Relaxed crystal structures

NpSc5Ru6 (Cmmm), relaxed in r2SCAN:
{"group": "Cmmm", "cell": {"a": 4.568, "b": 13.575, "c": 6.45}, "sites": [["Np", "2a", 0, 0, 0], ["Sc", "2d", 0, 0, 0.5], ["Sc", "4i", 0, 0.328, 0], ["Sc", "4j", 0, 0.3326, 0.5], ["Ru", "4l", 0, 0.5, 0.2424], ["Ru", "8n", 0, 0.1613, 0.2432]]}

NpRuGa2 (P21/m), relaxed in r2SCAN:
{"group": "P2_1/m", "cell": {"a": 4.432, "b": 6.798, "c": 5.051, "beta": 107.86}, "sites": [["Np", "2e", 0.0429, 0.25, 0.1519], ["Ru", "2e", 0.8622, 0.25, 0.6123], ["Ga", "4f", 0.4004, 0.0542, 0.7222]]}

NpRuGa2 (Cmcm), relaxed in r2SCAN:
{"group": "Cmcm", "cell": {"a": 4.141, "b": 9.321, "c": 7.547}, "sites": [["Np", "4c", 0, 0.4245, 0.25], ["Ru", "4c", 0, 0.6998, 0.25], ["Ga", "8f", 0, 0.1447, 0.0465]]}

Y2NpRu3 (P63/mmc), relaxed in r2SCAN:
{"group": "P6_3/mmc", "cell": {"a": 5.828, "c": 7.89}, "sites": [["Y", "4f", "1/3", "2/3", 0.0561], ["Np", "2a", 0, 0, 0], ["Ru", "6h", 0.8364, 0.6728, 0.25]]}

Y2NpRu3 (P4/mmm), relaxed in r2SCAN:
{"group": "P4/mmm", "cell": {"a": 3.379, "c": 10.268}, "sites": [["Np", "1a", 0, 0, 0], ["Y", "2g", 0, 0, 0.337], ["Ru", "2h", 0.5, 0.5, 0.1482], ["Ru", "1d", 0.5, 0.5, 0.5]]}

Sc6MnRu5 (Immm), relaxed in r2SCAN:
{"group": "Immm", "cell": {"a": 4.546, "b": 6.458, "c": 13.618}, "sites": [["Sc", "4g", 0, 0.2637, 0], ["Sc", "8l", 0, 0.2427, 0.3281], ["Mn", "2b", 0, 0.5, 0.5], ["Ru", "2c", 0.5, 0.5, 0], ["Ru", "4i", 0, 0, 0.1595], ["Ru", "4j", 0.5, 0, 0.3322]]}
